Relaxed surfaces of BaMgO2 (P3121)

Miller indices refer to the conventional cell with roughly a = 6.0 Å, c = 6.8 Å. A slab's termination, or an adsorbate's site, needn't be the most stable one. Unless it was free, the lattice is the bulk crystal's, which may come from another functional.

A (10-12) slab (12 Ba, 12 Mg and 24 O atoms), relaxed in r2SCAN with the first 20 atoms held:
48
Lattice="5.9013 0 0 0 12.2507 0 0 0 27.0687" pbc="T T F"
O 0.806 9.934 11.513
Ba 4.883 5.195 11.623
O 1.651 5.142 11.981
O 3.444 12.148 12.101
O 0.493 0.802 12.151
O 4.602 7.808 12.27
Ba 1.932 7.755 12.629
O 3.757 3.016 12.738
Mg 4.648 1.291 12.853
Mg 2.507 4.343 13.534
Ba 4.988 10.468 13.534
Mg 4.648 7.395 14.216
O 3.757 5.67 14.331
Ba 1.932 0.931 14.44
O 4.602 0.878 14.799
O 0.493 7.883 14.918
O 3.444 8.789 14.968
O 1.651 3.543 15.087
Ba 4.883 3.491 15.446
O 0.806 11.002 15.555
Mg 1.58 1.309 8.31
O 3.377 1.755 8.512
Mg 4.457 3.279 8.634
O 0.354 2.695 8.851
Ba 1.968 9.396 8.879
O 1.484 11.935 9.345
O 4.3 9.569 9.419
O 3.506 4.693 9.556
Ba 4.702 12.054 9.733
O 0.961 7.309 10.022
Mg 1.968 5.703 10.073
Mg 5.409 8.599 10.678
Ba 2.004 2.547 10.889
Mg 1.656 11.654 11.348
Mg 1.689 9.272 15.608
Mg 5.438 0.039 16.318
Ba 1.944 6.333 16.609
O 0.876 1.297 17.139
Mg 1.757 3.066 17.076
Ba 4.802 8.87 17.263
O 1.77 8.996 17.543
O 3.539 3.365 17.81
O 4.141 6.622 17.796
O 0.424 4.124 17.986
O 4.479 11.774 17.951
Ba 1.989 11.297 18.12
Mg 4.647 4.921 18.233
Ba 5.124 1.826 18.911
